Relaxed structures from a DFT study of F at the Σ9 (221)[1-10] symmetric tilt grain boundary in fcc Rh

They can include metastable forms and reference structures, such as a clean host or a free molecule. Learned potentials proposed many of the starting structures, and made any amorphous part.

A bicrystal and its third vector (Rh152), relaxed in r2SCAN:
152
Lattice="5.3749 8.0623 0 -5.3749 8.0623 0 0 0 24.6071" pbc="T T T"
Rh 0.672 2.043 0.546
Rh -2.016 10.106 0.546
Rh 0.672 10.106 0.546
Rh 3.359 10.106 0.546
Rh -0.672 4.204 1.104
Rh 2.016 4.204 1.104
Rh -0.672 12.267 1.104
Rh 2.016 12.267 1.104
Rh -2.016 6.543 1.682
Rh 0.672 6.543 1.682
Rh 3.359 6.543 1.682
Rh 0.672 14.605 1.682
Rh -3.359 8.725 2.368
Rh -0.672 8.725 2.368
Rh 2.016 8.725 2.368
Rh 4.703 8.725 2.368
Rh 0.672 2.913 3.015
Rh -2.016 10.976 3.015
Rh 0.672 10.976 3.015
Rh 3.359 10.976 3.015
Rh -3.359 5.165 3.607
Rh -0.672 5.165 3.607
Rh 2.016 5.165 3.607
Rh -0.672 13.227 3.607
Rh -4.703 7.387 4.248
Rh -2.016 7.387 4.248
Rh 0.672 7.387 4.248
Rh 3.359 7.387 4.248
Rh -0.672 1.567 4.907
Rh -3.359 9.629 4.907
Rh -0.672 9.629 4.907
Rh 2.016 9.629 4.907
Rh -2.016 3.83 5.519
Rh 0.672 3.83 5.519
Rh -2.016 11.892 5.519
Rh 0.672 11.892 5.519
Rh -3.359 6.047 6.152
Rh -0.672 6.047 6.152
Rh 2.016 6.047 6.152
Rh -0.672 14.109 6.152
Rh -4.703 8.264 6.785
Rh -2.016 8.264 6.785
Rh 0.672 8.264 6.785
Rh 3.359 8.264 6.785
Rh -0.672 2.464 7.397
Rh -3.359 10.527 7.397
Rh -0.672 10.527 7.397
Rh 2.016 10.527 7.397
Rh -2.016 4.706 8.055
Rh 0.672 4.706 8.055
Rh -2.016 12.768 8.055
Rh 0.672 12.768 8.055
Rh -3.359 6.929 8.697
Rh -0.672 6.929 8.697
Rh 2.016 6.929 8.697
Rh -0.672 14.991 8.697
Rh 0.672 1.118 9.289
Rh -2.016 9.18 9.289
Rh 0.672 9.18 9.289
Rh 3.359 9.18 9.289
Rh -0.672 3.368 9.935
Rh 2.016 3.368 9.935
Rh -0.672 11.43 9.935
Rh 2.016 11.43 9.935
Rh -2.016 5.551 10.621
Rh 0.672 5.551 10.621
Rh 3.359 5.551 10.621
Rh 0.672 13.613 10.621
Rh -3.359 7.889 11.2
Rh -0.672 7.889 11.2
Rh 2.016 7.889 11.2
Rh 4.703 7.889 11.2
Rh 0.672 1.988 11.757
Rh -2.016 10.05 11.757
Rh 0.672 10.05 11.757
Rh 3.359 10.05 11.757
Rh -3.359 6.019 12.85
Rh -0.672 6.019 12.85
Rh 2.016 6.019 12.85
Rh -0.672 14.081 12.85
Rh -2.016 3.858 13.407
Rh 0.672 3.858 13.407
Rh -2.016 11.92 13.407
Rh 0.672 11.92 13.407
Rh -0.672 1.519 13.986
Rh -3.359 9.582 13.986
Rh -0.672 9.582 13.986
Rh 2.016 9.582 13.986
Rh -4.703 7.399 14.672
Rh -2.016 7.399 14.672
Rh 0.672 7.399 14.672
Rh 3.359 7.399 14.672
Rh -3.359 5.149 15.319
Rh -0.672 5.149 15.319
Rh 2.016 5.149 15.319
Rh -0.672 13.211 15.319
Rh 0.672 2.898 15.91
Rh -2.016 10.96 15.91
Rh 0.672 10.96 15.91
Rh 3.359 10.96 15.91
Rh -3.359 8.737 16.552
Rh -0.672 8.737 16.552
Rh 2.016 8.737 16.552
Rh 4.703 8.737 16.552
Rh -2.016 6.496 17.21
Rh 0.672 6.496 17.21
Rh 3.359 6.496 17.21
Rh 0.672 14.558 17.21
Rh -0.672 4.233 17.822
Rh 2.016 4.233 17.822
Rh -0.672 12.295 17.822
Rh 2.016 12.295 17.822
Rh 0.672 2.016 18.455
Rh -2.016 10.078 18.455
Rh 0.672 10.078 18.455
Rh 3.359 10.078 18.455
Rh -3.359 7.861 19.089
Rh -0.672 7.861 19.089
Rh 2.016 7.861 19.089
Rh 4.703 7.861 19.089
Rh -2.016 5.598 19.701
Rh 0.672 5.598 19.701
Rh 3.359 5.598 19.701
Rh 0.672 13.66 19.701
Rh -0.672 3.356 20.359
Rh 2.016 3.356 20.359
Rh -0.672 11.419 20.359
Rh 2.016 11.419 20.359
Rh 0.672 1.133 21
Rh -2.016 9.196 21
Rh 0.672 9.196 21
Rh 3.359 9.196 21
Rh -3.359 6.944 21.592
Rh -0.672 6.944 21.592
Rh 2.016 6.944 21.592
Rh -0.672 15.007 21.592
Rh -2.016 4.694 22.239
Rh 0.672 4.694 22.239
Rh -2.016 12.757 22.239
Rh 0.672 12.757 22.239
Rh -0.672 2.512 22.925
Rh -3.359 10.574 22.925
Rh -0.672 10.574 22.925
Rh 2.016 10.574 22.925
Rh -4.703 8.236 23.503
Rh -2.016 8.236 23.503
Rh 0.672 8.236 23.503
Rh 3.359 8.236 23.503
Rh -3.359 6.074 24.061
Rh -0.672 6.074 24.061
Rh 2.016 6.074 24.061
Rh -0.672 14.137 24.061

A bicrystal and its third vector (Rh76), relaxed in r2SCAN:
76
Lattice="5.3749 0 0 2.6874 8.0623 0 0 0 24.6063" pbc="T T T"
Rh 3.359 2.05 0.545
Rh 6.047 2.05 0.545
Rh 2.016 4.212 1.103
Rh 4.703 4.212 1.103
Rh 3.359 6.546 1.684
Rh 6.047 6.546 1.684
Rh 2.016 0.669 2.366
Rh 4.703 0.669 2.366
Rh 3.359 2.917 3.014
Rh 6.047 2.917 3.014
Rh 2.016 5.167 3.608
Rh 4.703 5.167 3.608
Rh 3.359 7.39 4.246
Rh 6.047 7.39 4.246
Rh 2.016 1.568 4.905
Rh 4.703 1.568 4.905
Rh 3.359 3.829 5.519
Rh 6.047 3.829 5.519
Rh 2.016 6.047 6.152
Rh 4.703 6.047 6.152
Rh 0.672 0.202 6.784
Rh 3.359 0.202 6.784
Rh 2.016 2.463 7.398
Rh 4.703 2.463 7.398
Rh 3.359 4.703 8.057
Rh 6.047 4.703 8.057
Rh 4.703 6.926 8.695
Rh 7.39 6.926 8.695
Rh 0.672 1.114 9.289
Rh 3.359 1.114 9.289
Rh 2.016 3.362 9.937
Rh 4.703 3.362 9.937
Rh 3.359 5.548 10.619
Rh 6.047 5.548 10.619
Rh 4.703 7.882 11.2
Rh 7.39 7.882 11.2
Rh 0.672 1.981 11.758
Rh 3.359 1.981 11.758
Rh 2.016 6.013 12.848
Rh 4.703 6.013 12.848
Rh 3.359 3.85 13.406
Rh 6.047 3.85 13.406
Rh 2.016 1.517 13.988
Rh 4.703 1.517 13.988
Rh 3.359 7.393 14.669
Rh 6.047 7.393 14.669
Rh 2.016 5.145 15.317
Rh 4.703 5.145 15.317
Rh 3.359 2.895 15.911
Rh 6.047 2.895 15.911
Rh 2.016 0.672 16.55
Rh 4.703 0.672 16.55
Rh 3.359 6.495 17.209
Rh 6.047 6.495 17.209
Rh 2.016 4.233 17.822
Rh 4.703 4.233 17.822
Rh 0.672 2.016 18.455
Rh 3.359 2.016 18.455
Rh 4.703 7.86 19.087
Rh 7.39 7.86 19.087
Rh 3.359 5.599 19.701
Rh 6.047 5.599 19.701
Rh 2.016 3.359 20.36
Rh 4.703 3.359 20.36
Rh 0.672 1.136 20.998
Rh 3.359 1.136 20.998
Rh 4.703 6.948 21.592
Rh 7.39 6.948 21.592
Rh 3.359 4.7 22.24
Rh 6.047 4.7 22.24
Rh 2.016 2.515 22.922
Rh 4.703 2.515 22.922
Rh 0.672 0.181 23.503
Rh 3.359 0.181 23.503
Rh 4.703 6.081 24.061
Rh 7.39 6.081 24.061

A bicrystal and its third vector (Rh38), relaxed in r2SCAN:
{"group": "Pnnm", "cell": {"a": 8.062, "b": 24.606, "c": 2.687}, "sites": [["Rh", "2c", 0, 0.5, 0], ["Rh", "4g", 0.0042, 0.7722, 0], ["Rh", "4g", 0.0555, 0.0506, 0.5], ["Rh", "4g", 0.0619, 0.6815, 0.5], ["Rh", "4g", 0.1091, 0.3966, 0], ["Rh", "4g", 0.1118, 0.8725, 0], ["Rh", "4g", 0.1666, 0.5774, 0.5], ["Rh", "4g", 0.167, 0.1538, 0.5], ["Rh", "4g", 0.2249, 0.9743, 0], ["Rh", "4g", 0.2276, 0.2948, 0]]}
